Relaxed surfaces of MnAlPt (P63/mmc)

Miller indices refer to the conventional cell with roughly a = 4.3 Å, c = 5.5 Å. A slab's termination, or an adsorbate's site, needn't be the most stable one. Unless it was free, the lattice is the bulk crystal's, which may come from another functional.

A (0001) slab (4 Al, 4 Mn and 4 Pt atoms, net moment 15.7 μB), relaxed in RPBE with the first 7 atoms held:
12
Lattice="4.3718 0 0 -2.1859 3.786 0 0 0 23.9988" pbc="T T F"
Mn 0 0 6.015
Pt 2.186 1.262 7.131
Al 0 2.524 7.387
Mn 0 0 8.667
Al 2.186 1.262 10.055
Pt 0 2.524 10.055
Mn 0 0 11.444
Pt 2.186 1.262 12.76
Al 0 2.524 12.823
Mn 0 0 14.285
Pt 0 2.524 15.389
Al 2.186 1.262 15.522

A (0001) slab with H added as an adsorbate (12 Al, 1 H, 12 Mn and 12 Pt atoms, net moment 47.5 μB), relaxed in RPBE with the first 21 atoms held:
37
Lattice="0 7.5721 0 -6.5576 3.786 0 0 0 23.9988" pbc="T T F"
Mn 0 0 6.015
Mn -2.186 3.786 6.015
Mn -4.372 7.572 6.015
Pt -2.186 1.262 7.131
Pt -4.372 5.048 7.131
Pt 0 5.048 7.131
Al -4.372 2.524 7.387
Al 0 2.524 7.387
Al -2.186 6.31 7.387
Mn 0 0 8.667
Mn -2.186 3.786 8.667
Mn -4.372 7.572 8.667
Al -2.186 1.262 10.055
Pt -4.372 2.524 10.055
Pt 0 2.524 10.055
Al -4.372 5.048 10.055
Al 0 5.048 10.055
Pt -2.186 6.31 10.055
Mn 0 0 11.444
Mn -2.186 3.786 11.444
Mn -4.372 7.572 11.444
Al -4.362 2.531 12.784
Al -0.006 2.527 12.82
Pt -4.385 5.056 12.825
Al -2.187 6.298 12.784
Pt -6.549 8.832 12.772
Pt -2.18 8.828 12.772
Mn -6.546 3.78 14.27
Mn -2.136 3.757 14.297
Mn -4.361 7.565 14.27
Pt -2.164 6.303 15.343
Pt -4.355 10.08 15.343
Pt -6.55 6.305 15.52
Al -6.542 8.832 15.541
Al -2.176 8.821 15.541
Al -4.325 5.021 15.573
H -5.624 5.771 16.805

A (0001) slab with H added as an adsorbate (12 Al, 1 H, 12 Mn and 12 Pt atoms, net moment 46.9 μB), relaxed in RPBE with the first 24 atoms held:
37
Lattice="0 7.5721 0 -6.5576 3.786 0 0 0 23.9988" pbc="T T F"
Al -2.186 1.262 5.93
Al -4.372 5.048 5.93
Al 0 5.048 5.93
Pt -4.372 2.524 6.089
Pt 0 2.524 6.089
Pt -2.186 6.31 6.089
Mn 0 0 7.195
Mn -2.186 3.786 7.195
Mn -4.372 7.572 7.195
Pt -2.186 1.262 8.667
Al -4.372 2.524 8.667
Al 0 2.524 8.667
Pt -4.372 5.048 8.667
Pt 0 5.048 8.667
Al -2.186 6.31 8.667
Mn 0 0 10.055
Mn -2.186 3.786 10.055
Mn -4.372 7.572 10.055
Al -2.186 1.262 11.444
Pt -4.372 2.524 11.444
Pt 0 2.524 11.444
Al -4.372 5.048 11.444
Al 0 5.048 11.444
Pt -2.186 6.31 11.444
Mn -2.186 3.785 12.778
Mn -4.328 7.576 12.787
Mn -0.044 7.576 12.788
Al -0.021 2.495 14.059
Al -2.186 6.311 14.115
Al -4.351 10.067 14.059
Pt -4.373 5.027 14.322
Pt -6.556 8.813 14.322
Pt -2.186 8.804 14.613
Mn -2.186 3.808 15.475
Mn -4.442 7.509 15.466
Mn -6.487 11.295 15.466
H -2.186 1.855 16.178

A (0001) slab (12 Al, 12 Mn and 12 Pt atoms, net moment 47.6 μB), relaxed in RPBE with the first 24 atoms held:
36
Lattice="0 7.5721 0 -6.5576 3.786 0 0 0 23.9988" pbc="T T F"
Al -2.186 1.262 5.93
Al -4.372 5.048 5.93
Al 0 5.048 5.93
Pt -4.372 2.524 6.089
Pt 0 2.524 6.089
Pt -2.186 6.31 6.089
Mn 0 0 7.195
Mn -2.186 3.786 7.195
Mn -4.372 7.572 7.195
Pt -2.186 1.262 8.667
Al -4.372 2.524 8.667
Al 0 2.524 8.667
Pt -4.372 5.048 8.667
Pt 0 5.048 8.667
Al -2.186 6.31 8.667
Mn 0 0 10.055
Mn -2.186 3.786 10.055
Mn -4.372 7.572 10.055
Al -2.186 1.262 11.444
Pt -4.372 2.524 11.444
Pt 0 2.524 11.444
Al -4.372 5.048 11.444
Al 0 5.048 11.444
Pt -2.186 6.31 11.444
Mn -0.002 0.001 12.775
Mn -2.186 3.784 12.775
Mn -4.37 7.573 12.775
Al -4.374 2.525 14.1
Al -6.556 6.311 14.101
Al -2.186 6.305 14.103
Pt -4.372 5.047 14.345
Pt 0 5.047 14.345
Pt -2.186 8.832 14.335
Mn -0.001 0 15.448
Mn -4.37 7.573 15.448
Mn -2.186 3.781 15.45
